Relaxed structures: amorphous SiO2/HfO2 with an oxide layer of 75% Sr and 25% Be

Each slab has the added oxide between SiO2 below and HfO2 above. Learned potentials melted, quenched and relaxed it. DFT then relaxed only its middle, for up to 12 steps.

A slab (Be2Hf24O104Si24Sr6), relaxed in r2SCAN:
160
Lattice="10.5 0 0 0 10.5 0 0 0 29" pbc="T T F"
O 3.771 7.743 5.396
O 9.585 5.311 5.5
O 9.465 2.635 5.623
O 9.933 0.17 5.675
O 1.26 6.575 5.673
O 5.697 9.625 5.677
O 1.648 9.165 5.774
O 7.476 1.032 6.037
Si 2.315 7.725 6.093
O 9.752 8.157 6.053
Si 10.224 6.617 6.238
O 6.062 6.858 6.168
Si 5.131 8.196 6.183
Si 9.016 1.282 6.391
O 4.958 1.707 6.374
Si 9.757 3.975 6.428
Si 0.182 9.459 6.39
Si 6.038 0.501 6.5
O 5.662 4.224 6.742
O 0.708 3.971 7.145
Si 4.71 3.021 7.312
O 3.136 3.356 7.34
Si 5.891 5.716 7.342
O 8.655 4.036 7.617
O 2.402 7.455 7.703
O 9.818 6.382 7.809
O 4.741 8.423 7.754
O 9.345 1.273 8.011
O 0.458 9.829 7.966
O 6.136 0.165 8.06
Si 1.774 3.389 8.21
O 4.539 5.926 8.233
O 7.151 5.95 8.331
Si 8.667 5.42 8.45
Si 3.788 7.325 8.51
O 1.317 1.88 8.641
Si 0.189 0.711 8.8
O 5.104 2.772 8.856
Si 5.654 1.206 9.279
O 1.607 4.402 9.5
O 9.394 5.19 9.901
O 4.45 0.548 10.062
O 3.513 7.478 10.087
O 6.984 1.452 10.216
O 10.335 0.274 10.304
Si 0.482 5.313 10.312
O 0.973 6.855 10.372
Si 2.193 7.749 11.032
O 2.019 9.298 11.278
Be 4.499 0.384 11.549
Si 7.131 1.032 11.775
O 0.517 4.644 11.81
Si 10.089 10.449 11.881
Be 2.132 0.095 12.105
O 5.76 4.737 12.112
O 5.928 0.057 12.176
O 8.599 0.498 12.187
O 10.047 8.877 12.413
O 3.378 0.85 12.489
O 2.432 6.957 12.456
Sr 3.395 4.224 12.632
O 0.776 0.644 12.711
O 6.973 2.359 12.728
O 8.432 4.538 12.763
Si 6.904 3.957 12.881
Si 10.019 4.821 13.106
O 10.036 6.428 13.439
Sr 6.003 6.813 13.514
Si 9.554 7.944 13.615
O 4.266 8.439 13.688
Si 3.114 7.377 13.901
O 7.989 8.153 13.904
O 0.064 3.878 14.262
Sr 4.83 0.221 14.381
O 3.686 5.946 14.381
O 6.555 4.182 14.497
O 4.035 3.101 14.76
Sr 1.505 1.661 14.907
O 2.01 7.901 15.013
O 10.001 8.3 15.234
Sr 8.654 2.788 15.42
Si 5.45 3.362 15.475
O 6.299 1.994 15.764
O 9.963 0.845 15.887
O 6.647 6.891 15.888
O 6.571 9.9 15.858
O 3.105 0.223 16.001
Hf 7.819 8.434 15.967
Si 0.896 8.175 16.121
Sr 3.004 5.328 16.699
O 5.352 4.341 16.785
O 0.938 6.94 17.226
O 0.926 9.363 17.2
O 0.849 4.176 17.37
O 8.303 4.5 17.436
Hf 6.491 0.7 17.451
O 8.504 7.105 17.567
O 4.726 1.83 17.7
O 8.27 1.786 17.651
Hf 6.509 5.855 17.663
O 4.712 6.783 17.736
Hf 10.012 0.505 17.81
O 1.37 1.503 17.78
O 8.132 9.691 17.81
Hf 3.212 0.476 17.883
Hf 9.979 5.466 17.972
O 5.188 9.821 18.274
O 3.066 4.143 18.892
Hf 1.306 3.062 19.096
Hf 1.263 8.199 19.139
O 2.852 9.382 19.077
Hf 4.739 3.144 19.203
Hf 8.183 3.114 19.176
O 6.433 4.355 19.227
Hf 4.568 8.118 19.155
Hf 8.495 8.289 19.227
O 10.152 9.464 19.381
O 9.961 4.254 19.518
O 6.587 7.263 19.48
O 6.559 1.715 19.587
O 9.969 1.742 19.563
O 10.048 6.901 19.596
O 3.044 1.739 19.685
O 2.861 6.973 19.667
O 1.248 2.884 21.27
O 4.753 2.883 21.264
O 8.252 2.884 21.267
O 1.252 8.135 21.281
O 4.754 8.136 21.281
O 8.256 8.138 21.282
O 1.252 0.357 21.468
O 4.752 0.356 21.467
O 8.252 0.357 21.475
O 1.254 5.609 21.468
O 4.753 5.609 21.464
O 8.253 5.612 21.469
Hf 3.002 1.473 21.751
Hf 6.502 1.472 21.752
Hf 10.001 1.475 21.756
Hf 3.004 6.726 21.762
Hf 6.503 6.727 21.761
Hf 10.004 6.727 21.763
Hf 4.752 4.136 22.849
Hf 1.252 4.138 22.855
Hf 8.251 4.136 22.853
Hf 1.252 9.391 22.863
Hf 4.752 9.39 22.864
Hf 8.252 9.389 22.867
O 3.003 2.845 23.22
O 6.501 2.842 23.221
O 9.999 2.844 23.228
O 3.002 8.097 23.235
O 6.504 8.094 23.236
O 10.005 8.097 23.238
O 3.002 0.04 23.285
O 6.499 0.038 23.288
O 10.003 0.04 23.289
O 3.004 5.285 23.282
O 6.5 5.284 23.282
O 10.002 5.285 23.282

A slab (Be2Hf24O104Si24Sr6), relaxed in r2SCAN:
160
Lattice="10.5 0 0 0 10.5 0 0 0 29" pbc="T T F"
O 0.125 0.099 5.383
O 0.422 7.996 5.44
O 2.744 9.601 5.589
O 8.546 9.056 5.686
O 8.246 1.367 5.807
Si 1.164 9.407 5.848
O 8.871 6.288 5.95
O 7.656 3.997 5.991
Si 9.131 0.048 6.089
Si 9.46 7.758 6.17
O 4.395 0.877 6.539
O 6.388 6.367 6.526
O 4.925 8.612 6.604
Si 7.702 5.45 6.726
Si 7.792 2.586 6.797
Si 3.871 9.848 6.774
O 3.899 6.18 7.247
Si 5.206 7.167 7.287
O 3.931 3.467 7.351
O 6.352 2.299 7.45
O 1.158 9.436 7.46
Si 4.771 2.083 7.582
O 9.299 10.493 7.719
O 9.624 7.905 7.806
O 8.867 2.793 8.008
Si 3.706 4.853 8.182
O 7.91 5.144 8.331
Si 10.282 9.322 8.266
O 3.472 9.816 8.362
O 2.251 5.004 8.881
O 5.641 7.363 8.852
O 4.45 1.598 9.096
Si 8.786 3.986 9.119
O 10.337 4.36 9.163
O 4.849 4.95 9.385
Si 3.467 0.356 9.566
O 0.013 9.585 9.835
O 1.928 0.612 10.049
Si 1.144 4.754 9.974
Si 5.303 6.366 10.135
Sr 9.9 1.654 10.462
O 8.219 3.434 10.472
O 0.906 6.108 10.773
O 4.312 10.211 10.764
O 3.957 6.891 10.86
O 1.475 3.563 11.022
O 2.01 8.521 11.038
Si 1.18 9.915 11.122
O 6.359 6.202 11.361
Sr 6.335 2.322 11.705
O 8.113 0.74 11.77
Si 3.124 7.732 11.917
O 10.425 10.186 12.183
Si 3.795 10.336 12.301
O 2.21 0.087 12.405
Si 0.787 6.325 12.36
O 10.095 7.355 12.526
Si 1.162 3.47 12.661
O 3.999 8.78 12.84
Si 8.936 10.411 12.839
O 4.595 1.046 12.895
O 10.46 2.445 12.864
O 2.247 6.795 12.923
Si 6.423 5.822 13.023
O 6.632 4.232 13.147
O 0.421 4.927 13.086
O 8.283 8.968 13.264
O 2.453 3.23 13.516
O 7.903 6.4 13.678
Si 9.004 7.601 13.692
O 5.208 6.36 13.915
O 6.621 1.351 14.193
Sr 8.761 3.806 14.217
O 9.124 0.627 14.324
Be 5.195 0.857 14.292
Sr 1.504 0.98 14.637
O 9.927 7.605 15.048
Sr 3.688 4.493 15.101
Si 7.755 0.909 15.248
O 4.302 0.198 15.306
Sr 4.372 8.279 15.426
O 1.642 9.165 15.706
O 1.826 6.446 15.816
Si 0.85 7.755 15.864
O 8.072 2.307 16.031
O 7.332 10.037 15.986
O 2.943 2.379 16.136
Be 4.1 1.215 16.492
O 5.511 1.567 17.346
O 0.562 7.815 17.503
O 5.901 7.757 17.512
O 0.743 0.899 17.555
O 0.792 4.306 17.616
O 5.984 4.475 17.582
O 3.304 4.545 17.659
O 8.488 4.502 17.688
O 8.434 7.766 17.718
O 3.176 7.897 17.696
O 3.283 0.608 17.783
Hf 1.98 2.641 17.903
Hf 7.211 2.729 17.918
Hf 7.285 9.454 17.906
Hf 1.944 6.047 17.979
Hf 1.904 9.63 17.991
O 8.194 0.819 18.093
Hf 7.16 6.114 18.113
Hf 9.843 0.899 19.218
Hf 4.685 1.005 19.211
Hf 9.872 4.334 19.194
Hf 4.642 4.406 19.203
Hf 4.545 7.911 19.195
O 5.697 9.724 19.156
Hf 9.784 7.834 19.253
O 0.477 2.59 19.442
O 0.485 6.124 19.404
O 0.444 9.586 19.371
O 5.816 2.706 19.546
O 5.741 6.159 19.529
O 3.238 2.649 19.551
O 8.483 2.735 19.635
O 3.212 6.155 19.647
O 8.449 6.126 19.707
O 8.442 9.45 19.689
O 3.159 9.522 19.696
O 4.357 0.869 21.328
O 9.61 0.871 21.34
O 4.357 4.377 21.333
O 9.609 4.373 21.341
O 4.357 7.869 21.33
O 9.61 7.868 21.34
O 1.83 0.869 21.526
O 7.082 0.871 21.53
O 1.828 4.373 21.52
O 7.083 4.371 21.53
O 1.827 7.867 21.526
O 7.081 7.871 21.533
Hf 2.946 2.622 21.808
Hf 8.2 2.62 21.821
Hf 2.948 6.121 21.813
Hf 8.199 6.123 21.824
Hf 2.945 9.619 21.81
Hf 8.197 9.621 21.822
Hf 0.365 0.869 22.921
Hf 5.608 0.869 22.915
Hf 0.365 4.37 22.922
Hf 5.611 4.371 22.918
Hf 0.363 7.868 22.924
Hf 5.607 7.87 22.919
O 1.512 2.623 23.337
O 4.315 2.622 23.282
O 6.756 2.62 23.342
O 9.569 2.621 23.295
O 1.511 6.116 23.344
O 4.313 6.129 23.291
O 6.755 6.119 23.346
O 9.567 6.126 23.301
O 1.513 9.617 23.343
O 4.314 9.622 23.283
O 6.756 9.621 23.346
O 9.57 9.622 23.294

A slab (Be2Hf24O104Si24Sr6), relaxed in r2SCAN:
160
Lattice="10.5 0 0 0 10.5 0 0 0 29" pbc="T T F"
O 7.008 1.477 5.459
O 7.602 4.289 5.492
O 7.91 9.407 5.544
O 3.692 1.853 5.659
O 8.846 6.849 5.717
O 3.615 4.779 5.76
O 2.352 7.379 5.835
O 5.194 10.15 5.863
O 0.074 8.82 6.067
Si 6.789 10.482 6.103
Si 7.038 2.917 6.229
O 2.514 9.981 6.161
Si 9.007 8.393 6.27
Si 3.836 0.393 6.413
Si 3.943 3.288 6.414
Si 7.943 5.652 6.364
Si 2.973 6.073 6.582
Si 1.629 8.667 6.555
O 6.534 6.389 6.677
O 5.534 3.272 6.769
O 1.665 5.462 7.333
O 8.116 2.613 7.395
O 2.869 3.189 7.643
O 4.109 6.675 7.588
O 8.678 5.124 7.728
O 6.96 10.434 7.724
O 0.127 3.354 7.947
O 8.649 8.45 7.868
O 3.984 0.674 8.019
Si 5.672 6.67 8.008
Si 1.584 4.051 8.111
Si 9.042 3.619 8.243
O 1.655 8.47 8.182
Si 7.398 9.168 8.644
O 6.181 8.06 8.704
O 5.913 5.393 8.976
O 5.047 2.841 9.378
Si 4.38 1.345 9.472
O 1.716 4.38 9.708
Si 1.662 7.977 9.714
O 8.774 3.534 9.847
O 2.814 6.823 9.921
Si 5.354 4.3 10.025
O 7.895 9.53 10.084
O 2.934 1.395 10.318
O 0.315 7.455 10.331
O 5.348 0.488 10.449
O 2.349 9.241 10.479
Si 2.567 5.417 10.642
O 4.018 4.721 10.832
O 9.183 1.235 10.906
O 6.443 4.337 11.212
Si 2.618 0.073 11.255
Si 9.142 2.821 11.292
Si 8.339 10.418 11.316
O 10.389 3.541 11.956
O 1.253 0.479 12.079
O 1.99 5.48 12.145
Sr 10.16 6.16 12.066
O 9.397 9.495 12.139
O 7.062 0.197 12.232
Si 5.412 0.581 12.215
O 3.821 10.496 12.325
O 5.345 2.239 12.412
O 7.986 2.848 12.489
Si 6.464 3.418 12.543
Sr 2.126 2.909 12.644
Si 0.178 10.073 12.925
O 0.988 8.728 13.429
O 6.257 4.235 13.899
O 5.352 7.984 13.923
O 5.516 0.222 13.959
Sr 3.562 6.363 13.979
O 10.191 0.464 14.183
O 3.502 3.885 14.605
O 9.697 7.196 14.67
Si 5.27 9.333 14.766
Si 0.594 8.008 14.868
O 1.957 1.45 15.077
Be 5.198 4.075 15.074
Be 0.905 0.354 15.175
Sr 7.448 1.108 15.18
Sr 7.262 6.994 15.177
O 1.688 6.955 15.369
O 5.235 5.567 15.795
O 6.54 9.278 15.889
O 0.645 9.36 15.883
O 4.089 9.511 15.858
O 5.327 2.725 16.019
Hf 3.143 2.648 16.061
Sr 0.214 5.704 16.884
O 1.564 3.548 17.184
O 9.28 3.774 17.528
O 9.254 0.687 17.582
O 6.505 0.82 17.586
O 3.935 1.008 17.621
O 9.594 7.802 17.63
Hf 5.178 9.657 17.565
O 1.304 0.714 17.721
O 3.965 4.039 17.707
Hf 5.239 5.841 17.706
O 6.986 6.822 17.765
O 4.293 7.68 17.79
Hf 0.053 9.547 17.864
Hf 0.134 2.329 18.053
Hf 5.468 2.51 18.136
O 6.484 4.317 18.247
O 1.739 5.982 18.822
O 1.627 9.121 19.041
O 6.862 9.256 18.971
Hf 8.219 7.663 19.068
Hf 7.882 0.532 19.152
Hf 2.722 0.676 19.212
Hf 8.184 3.999 19.204
Hf 2.652 4.185 19.195
Hf 2.92 7.585 19.232
O 1.546 2.479 19.538
O 6.934 2.29 19.553
O 9.039 5.829 19.646
O 9.368 9.474 19.644
O 4.101 9.568 19.565
O 9.42 2.335 19.699
O 4.096 2.388 19.713
O 4.165 5.825 19.674
O 2.932 0.642 21.323
O 8.182 0.625 21.323
O 2.933 4.136 21.317
O 8.182 4.126 21.317
O 2.932 7.644 21.32
O 8.182 7.629 21.321
O 0.211 0.635 21.519
O 5.462 0.633 21.516
O 0.211 4.133 21.518
O 5.461 4.133 21.512
O 0.209 7.638 21.52
O 5.461 7.636 21.515
Hf 4.346 2.384 21.802
Hf 9.597 2.383 21.804
Hf 4.349 5.885 21.798
Hf 9.599 5.882 21.803
Hf 4.345 9.385 21.805
Hf 9.595 9.385 21.807
Hf 1.682 0.638 22.91
Hf 6.931 0.628 22.907
Hf 1.687 4.136 22.905
Hf 6.934 4.128 22.902
Hf 1.684 7.639 22.907
Hf 6.932 7.629 22.905
O 0.536 2.388 23.335
O 2.98 2.391 23.278
O 5.785 2.381 23.33
O 8.226 2.377 23.275
O 0.542 5.888 23.33
O 2.982 5.888 23.271
O 5.789 5.882 23.326
O 8.231 5.873 23.276
O 0.535 9.39 23.336
O 2.977 9.39 23.28
O 5.784 9.381 23.333
O 8.226 9.374 23.281

A slab (Be2Hf24O104Si24Sr6), relaxed in r2SCAN:
160
Lattice="10.5 0 0 0 10.5 0 0 0 29" pbc="T T F"
O 0.666 5.363 5.347
O 9.705 2.914 5.429
O 2.442 7.147 5.717
O 4.953 0.424 5.788
O 10.183 0.298 5.856
O 7.594 1.298 5.867
O 0.193 8.203 5.954
O 2.316 9.972 5.954
Si 9.18 1.547 6.206
Si 10.303 4.247 6.163
O 4.221 5.457 6.196
Si 0.956 6.766 6.171
O 5.508 2.968 6.323
O 4.506 8.368 6.416
Si 0.749 9.684 6.419
Si 6.073 1.426 6.47
O 6.653 5.391 6.461
Si 3.874 9.891 6.491
O 9.153 5.271 6.622
Si 3.725 6.947 6.653
Si 5.353 4.503 6.84
O 0.578 3.699 7.484
Si 7.882 5.614 7.466
O 9.308 1.839 7.804
O 0.909 6.389 7.77
O 6.154 0.969 8.036
O 7.91 7.113 8.117
O 0.769 9.697 8.053
O 3.804 10.355 8.055
O 3.369 6.848 8.249
O 5.13 4.514 8.461
Si 10.492 2.656 8.58
O 7.689 4.542 8.687
Si 4.909 0.551 9.005
O 1.204 1.643 8.957
Si 2.011 6.292 8.956
Si 0.628 0.148 9.374
Si 6.304 4.614 9.564
O 2.336 4.887 9.652
Si 7.904 6.903 9.812
O 4.244 1.749 9.852
O 9.956 3.47 9.884
O 9.712 0.294 10.037
O 1.555 7.301 10.148
O 5.52 10.022 10.102
O 6.572 6.033 10.253
O 9.231 6.092 10.382
O 1.748 9.989 10.405
O 7.518 8.319 10.482
O 5.947 3.523 10.697
Si 9.786 4.65 11.035
Si 4.633 2.667 11.122
Si 1.488 8.566 11.137
Si 6.096 8.87 11.073
Si 2.366 4.773 11.273
O 4.969 7.74 11.322
O 3.223 3.398 11.565
Sr 8.709 1.528 11.735
O 0.808 4.803 11.707
O 0.13 8.598 12.005
O 8.835 4.044 12.148
O 3.21 5.909 12.057
O 2.707 8.545 12.226
O 5.016 1.738 12.395
Si 3.856 7.383 12.447
O 6.41 9.498 12.529
O 0.302 0.744 12.717
Sr 2.639 0.793 12.928
Si 10.359 9.754 13.152
O 8.75 9.842 13.356
O 5.877 3.882 13.661
Si 7.396 9.005 13.736
Si 5.371 2.395 13.957
O 4.24 7.391 13.972
O 7.75 7.43 13.961
Sr 7.943 4.937 14.252
O 0.798 9.403 14.427
O 3.81 2.453 14.572
O 6.297 1.482 14.822
Sr 4.239 5.118 14.925
O 6.789 9.319 15.197
Be 0.786 0.196 15.344
O 2.235 0.641 15.711
Sr 2.667 8.379 15.694
O 9.955 0.703 15.795
Be 3.317 1.738 15.853
O 6.278 5.932 16.044
Hf 7.46 7.605 16.125
O 2.594 6.128 16.242
O 8.993 6.259 16.331
Sr 6.128 0.428 17.001
O 3.851 1.776 17.294
O 8.434 8.99 17.421
Hf 9.658 0.18 17.596
O 4.376 4.328 17.626
O 0.961 9.504 17.637
O 3.945 9.514 17.573
O 7.709 4.126 17.757
O 6.223 7.814 17.807
O 0.827 4.555 17.941
Hf 2.487 0.433 18.1
Hf 9.388 5.39 18.075
Hf 2.725 5.571 18.072
Hf 6.075 5.589 18.061
O 8.243 1.365 18.223
O 0.611 1.501 18.272
O 2.347 7.362 18.805
O 4.507 6.425 19.012
O 10.034 7.01 19.029
O 7.728 6.305 19.071
O 5.896 1.759 19.172
Hf 4.346 2.929 19.196
Hf 4.352 8.391 19.193
Hf 7.594 2.862 19.325
Hf 7.826 8.293 19.273
Hf 0.962 3.096 19.384
Hf 0.798 8.434 19.364
O 2.684 1.819 19.582
O 9.538 3.91 19.753
O 6.009 4.244 19.795
O 2.614 4.313 19.808
O 6.113 9.322 19.824
O 9.528 9.581 19.768
O 2.615 9.651 19.814
O 0.821 3.062 21.47
O 4.324 3.059 21.465
O 7.823 3.063 21.464
O 0.83 8.312 21.451
O 4.324 8.311 21.462
O 7.823 8.313 21.455
O 0.827 0.342 21.648
O 4.328 0.338 21.661
O 7.825 0.341 21.655
O 0.829 5.587 21.654
O 4.327 5.587 21.655
O 7.827 5.59 21.652
Hf 2.577 4.471 21.948
Hf 6.077 4.473 21.944
Hf 9.576 4.475 21.949
Hf 2.576 9.724 21.94
Hf 6.077 9.725 21.945
Hf 9.576 9.728 21.934
Hf 0.826 1.807 23.049
Hf 4.327 1.81 23.05
Hf 7.827 1.812 23.048
Hf 0.83 7.064 23.038
Hf 4.328 7.058 23.045
Hf 7.828 7.063 23.04
O 2.576 3.104 23.424
O 6.074 3.104 23.419
O 9.57 3.107 23.426
O 2.571 8.356 23.415
O 6.08 8.353 23.418
O 9.578 8.358 23.405
O 2.573 0.661 23.469
O 6.079 0.662 23.476
O 9.579 0.663 23.466
O 2.579 5.913 23.47
O 6.078 5.912 23.468
O 9.579 5.918 23.468

A slab (Be2Hf24O104Si24Sr6), relaxed in r2SCAN:
160
Lattice="10.5 0 0 0 10.5 0 0 0 29" pbc="T T F"
O 9.567 7.525 5.222
O 6.724 8.22 5.2
O 1.742 6.793 5.678
O 4.538 7.1 5.721
Si 8.147 7.855 5.99
Si 5.357 8.448 6.139
Si 0.199 6.823 6.2
O 7.968 3.675 6.37
O 10.166 5.298 6.45
Si 3.17 6.574 6.45
O 4.016 9.436 6.481
O 6.979 1.038 6.663
O 5.403 3.307 6.65
O 3.407 5.007 6.701
O 7.877 6.436 6.834
O 8.493 9.266 6.772
Si 6.842 2.643 6.998
Si 8.683 5.002 7.056
O 6.141 8.973 7.496
Si 7.304 10.127 7.483
Si 4.506 4.257 7.617
O 0.11 7.643 7.602
O 3.148 7.397 7.854
Si 3.329 9.028 7.929
O 1.824 9.548 8.179
O 5.345 5.358 8.53
O 6.963 2.756 8.608
O 3.683 3.305 8.628
O 8.854 4.557 8.629
Si 0.592 8.653 8.766
O 7.638 0.006 9.01
O 4.172 9.455 9.245
O 10.077 9.801 9.249
O 9.391 1.949 9.256
Si 8.313 3.229 9.368
Si 9.047 0.404 9.768
Si 6.127 4.861 10.06
O 0.759 7.784 10.105
Si 3.52 3.711 10.203
O 2.831 5.168 10.405
O 7.518 3.998 10.568
O 6.47 6.304 10.713
O 5.024 3.929 10.783
Si 3.765 9.207 10.779
O 2.718 2.538 10.951
O 9.084 6.771 11.207
O 3.141 7.764 11.203
O 2.693 10.329 11.277
O 9.101 0.45 11.377
Si 0.089 7.27 11.479
O 5.129 9.437 11.544
Si 2.737 6.207 11.671
Si 7.575 6.731 11.823
Si 2.571 1.318 12.015
O 1.095 6.108 11.988
O 7.235 8.211 12.345
O 0.136 8.365 12.695
Si 6.203 9.396 12.715
O 7.035 0.267 12.776
Si 8.598 0.668 12.931
O 1.257 1.33 12.88
O 3.87 1.324 13.015
O 3.504 5.894 13.001
O 7.568 5.733 13.091
O 8.783 2.079 13.628
Sr 0.287 3.406 13.687
Sr 2.614 9.285 13.772
O 9.216 10.067 14.024
O 5.439 9.296 14.123
Si 9.943 8.616 14.174
Si 4.17 1.678 14.587
Si 8.151 6.016 14.605
O 8.89 7.471 14.57
O 5.758 1.507 14.805
O 3.552 3.104 15.049
O 9.167 4.856 15.03
Be 5.947 10.471 15.043
Sr 4.278 5.895 15.206
O 0.613 8.777 15.264
O 3.492 0.459 15.489
Sr 7.455 2.994 15.636
O 6.834 5.977 15.563
O 3.162 8.024 15.727
O 0.712 2.72 15.907
Be 1.693 8.166 16.517
O 6.141 10.011 16.468
Sr 10.277 0.468 16.581
Hf 2.488 2.719 16.833
Hf 4.12 9.379 16.881
O 4.912 4.906 17.332
Sr 10.179 4.989 17.409
O 2.049 9.543 17.385
O 1.302 6.96 17.472
O 8.049 1.52 17.654
O 4.279 2.154 17.744
Hf 6.697 5.942 17.668
O 5.149 7.654 17.658
O 7.751 4.205 17.81
O 8.462 6.8 17.974
O 1.546 1.428 18.123
O 1.998 4.109 18.125
O 8.889 9.451 18.104
Hf 7.108 10.23 18.251
O 4.934 10.03 18.737
Hf 4.42 4.541 19.205
Hf 7.988 2.75 19.258
Hf 1.622 10.102 19.314
O 9.914 3.39 19.374
Hf 1.554 6.974 19.432
Hf 4.774 1.591 19.535
Hf 8.917 7.911 19.502
O 6.023 3.338 19.595
O 6.018 6.063 19.643
O 2.981 8.51 19.64
O 0.316 8.619 19.635
Hf 1.238 2.661 19.712
Hf 4.997 8.01 19.656
O 6.964 8.667 19.698
O 6.819 0.961 19.919
O 3.306 6.028 20.029
O 10.258 6.174 19.993
O 0.12 0.836 20.068
O 3.305 3.141 20.071
O 3.082 0.663 20.162
O 1.472 2.054 21.689
O 4.983 2.055 21.686
O 8.477 2.061 21.686
O 1.48 7.303 21.681
O 4.975 7.306 21.684
O 8.476 7.308 21.681
O 1.478 4.774 21.877
O 4.976 4.776 21.874
O 8.477 4.781 21.881
O 1.475 10.026 21.879
O 4.976 10.028 21.883
O 8.475 10.031 21.878
Hf 3.226 0.64 22.169
Hf 6.726 0.646 22.171
Hf 10.226 0.646 22.17
Hf 3.227 5.892 22.165
Hf 6.726 5.895 22.164
Hf 10.228 5.893 22.164
Hf 1.476 3.307 23.272
Hf 4.977 3.309 23.268
Hf 8.476 3.308 23.273
Hf 1.475 8.554 23.267
Hf 4.975 8.555 23.27
Hf 8.475 8.558 23.266
O 3.228 2.011 23.639
O 6.73 2.014 23.646
O 10.223 2.013 23.647
O 3.226 7.259 23.639
O 6.725 7.263 23.638
O 10.228 7.262 23.636
O 3.227 4.453 23.695
O 6.724 4.457 23.693
O 10.227 4.456 23.696
O 3.223 9.702 23.698
O 6.726 9.704 23.696
O 10.224 9.703 23.694

A slab (Be2Hf24O104Si24Sr6), relaxed in r2SCAN:
160
Lattice="10.5 0 0 0 10.5 0 0 0 29" pbc="T T F"
O 8.241 4.316 5.307
O 5.349 4.508 5.439
O 0.232 5.026 5.426
O 10.277 2.437 5.829
O 2.716 5.594 5.84
O 0.695 7.567 5.897
Si 9.689 3.949 6.013
Si 6.854 4.629 6.122
O 0.072 10.287 6.075
Si 1.188 6.043 6.244
O 8.18 1.117 6.269
O 2.595 9.152 6.256
Si 3.985 4.705 6.365
O 5.634 1.477 6.489
Si 9.772 1.103 6.627
O 3.477 3.138 6.604
O 6.851 6.189 6.631
Si 0.996 9.025 6.563
O 5.046 8.304 7.068
Si 7.044 1.832 7.184
Si 4.295 1.884 7.301
O 6.988 3.467 7.273
Si 3.743 9.258 7.405
O 3.729 0.395 7.618
O 9.613 4.097 7.64
O 4.532 5.652 7.616
Si 5.669 6.847 7.571
O 0.929 5.877 7.855
O 0.747 9.041 8.174
O 9.845 1.242 8.278
O 7.288 1.22 8.68
O 4.702 2.615 8.685
Si 10.188 5.199 8.678
O 3.22 8.6 8.798
O 8.946 6.193 8.963
O 6.398 7.083 8.996
Si 8.716 1.446 9.457
Si 1.696 8.846 9.486
O 2.716 3.807 9.681
Si 7.628 6.468 9.839
O 0.258 4.568 10.022
Si 3.917 2.799 10.088
O 8.775 2.912 10.147
O 1.579 10.236 10.27
O 3.308 1.369 10.531
O 8.839 0.356 10.637
O 7.237 5.072 10.557
O 1.569 7.633 10.564
Si 1.573 4.053 10.795
O 7.912 7.69 10.834
Sr 4.557 9.375 11.065
O 4.109 7.012 11.215
O 4.747 3.452 11.314
Si 8.094 3.873 11.267
Si 1.853 0.93 11.418
O 1.379 2.611 11.579
Si 2.579 6.814 11.673
O 2.04 5.239 11.783
O 7.102 2.924 12.075
Si 9.339 0.18 12.186
O 0.415 0.498 12.311
O 9.152 4.63 12.253
Si 7.821 8.147 12.371
O 2.791 0.168 12.586
Si 5.593 2.945 12.624
O 6.393 8.883 12.633
O 9.151 9.065 12.559
O 5.089 1.428 12.925
O 7.788 6.772 13.239
O 2.549 7.361 13.179
O 8.517 0.933 13.309
Si 8.956 5.634 13.565
Sr 4.951 6.32 13.573
Si 3.812 0.759 13.745
O 5.529 3.971 13.846
O 10.305 6.398 13.946
Sr 0.896 8.85 14.003
Be 5.977 9.584 14.001
O 4.482 9.883 14.293
Sr 0.872 3.114 14.611
O 3.056 1.751 14.714
O 8.366 4.704 14.711
O 6.875 9.506 15.168
Hf 8.226 0.523 15.281
Be 0.369 6.361 15.423
O 6.729 1.961 15.513
O 9.764 9.709 15.551
Hf 6.899 3.903 15.745
O 9.691 1.959 15.788
O 5.665 5.666 15.912
O 0.357 5.004 16.092
O 0.714 7.645 16.169
Sr 4.929 8.745 16.693
Sr 4.401 1.833 16.908
Hf 10.104 8.828 17.332
O 8.381 3.727 17.445
O 3.209 3.919 17.379
O 3.359 10.324 17.389
O 8.298 0.228 17.451
O 5.864 3.613 17.504
O 3.572 6.971 17.469
O 8.966 7.045 17.615
Hf 4.674 5.309 17.661
Hf 9.727 1.791 17.753
Hf 9.977 5.157 17.863
O 0.516 0.346 18.001
O 0.433 3.276 18.315
O 6.391 8.758 18.617
O 1.101 8.577 18.708
O 6.257 5.627 18.947
O 1.064 5.62 18.966
Hf 2.296 10.393 18.965
O 6.165 1.659 19.082
Hf 7.163 3.506 19.1
Hf 2.223 3.736 19.084
Hf 2.425 7.16 19.093
Hf 7.596 7.17 19.136
Hf 7.276 0.008 19.162
O 2.999 1.857 19.419
O 8.667 1.912 19.549
O 3.568 5.309 19.59
O 8.72 5.286 19.596
O 8.772 8.91 19.581
O 3.492 8.834 19.661
O 2.291 0.1 21.227
O 7.541 0.102 21.23
O 2.293 3.606 21.229
O 7.543 3.6 21.229
O 2.292 7.101 21.228
O 7.542 7.104 21.228
O 4.822 0.102 21.425
O 10.069 0.1 21.425
O 4.821 3.601 21.427
O 10.073 3.601 21.425
O 4.821 7.103 21.424
O 10.071 7.097 21.425
Hf 3.709 1.851 21.709
Hf 8.957 1.851 21.711
Hf 8.957 5.349 21.712
Hf 3.707 5.352 21.712
Hf 8.956 8.848 21.711
Hf 3.707 8.852 21.711
Hf 1.044 0.099 22.812
Hf 6.295 0.101 22.816
Hf 1.045 3.6 22.815
Hf 6.295 3.601 22.816
Hf 1.044 7.098 22.815
Hf 6.293 7.102 22.814
O 2.341 1.853 23.18
O 5.149 1.851 23.24
O 7.592 1.854 23.187
O 10.4 1.851 23.238
O 10.398 5.349 23.241
O 2.341 5.354 23.187
O 5.148 5.353 23.239
O 7.589 5.352 23.183
O 10.4 8.849 23.235
O 2.342 8.851 23.186
O 5.15 8.854 23.238
O 7.592 8.851 23.187
